Relaxed structures: P4/nmm ZrSiS(001) on P42/nmc ZrO2(001)

1 cell of ZrSiS(001) on 1 of ZrO2(001), with [010] along [100]; the film is strained by +1.5% and +1.5% in the plane and −0.8% along its normal. The learned potential PET-MAD placed the film on the substrate, for up to three pairs of terminations. DFT then relaxed up to 6 Å on each side of the interface, with the rest of the substrate held and the rest of the film rigid, and the same atoms of each slab alone.

The interface (14 O, 4 S, 4 Si and 11 Zr atoms), relaxed in r2SCAN+rVV10:
33
Lattice="3.5958 0 0 0 3.5958 0 0 0 48" pbc="T T F"
O 1.779 0.008 7.446
Zr 1.781 1.804 8.394
O 3.58 1.808 9.331
O 1.781 0.009 10.063
Zr 3.577 0.001 11.034
O 3.589 1.799 12.039
O 1.796 0 12.643
Zr 1.798 1.798 13.653
O 0 1.798 14.694
O 1.798 0 15.212
Zr 0 0 16.253
O 0 1.798 17.295
O 1.798 0 17.813
Zr 1.798 1.798 18.854
O 3.595 1.794 19.879
O 1.788 3.592 20.446
Zr 3.59 3.595 21.463
O 3.546 1.796 22.463
O 1.731 0.003 23.106
Zr 1.706 1.798 24.08
O 3.508 1.843 25.031
S 1.712 0.055 26.435
Zr 3.509 1.854 27.267
Si 3.509 0.057 29.458
Si 1.711 1.855 29.456
Zr 1.711 0.057 31.627
S 3.509 1.855 32.493
S 1.711 0.056 34.46
Zr 3.509 1.854 35.325
Si 3.505 0.056 37.474
Si 1.709 1.857 37.475
Zr 1.71 0.06 39.625
S 3.508 1.858 40.553

The strained slab of P4/nmm ZrSiS(001) alone (4 S, 4 Si and 4 Zr atoms), relaxed in r2SCAN+rVV10:
12
Lattice="3.5958 0 0 0 3.5958 0 0 0 28" pbc="T T F"
S 1.701 0.063 6.892
Zr 3.499 1.862 7.828
Si 3.499 0.063 9.985
Si 1.701 1.862 9.985
Zr 1.701 0.063 12.157
S 3.499 1.861 13.022
S 1.701 0.062 14.989
Zr 3.499 1.86 15.855
Si 3.495 0.062 18.003
Si 1.699 1.863 18.005
Zr 1.7 0.066 20.154
S 3.498 1.864 21.082
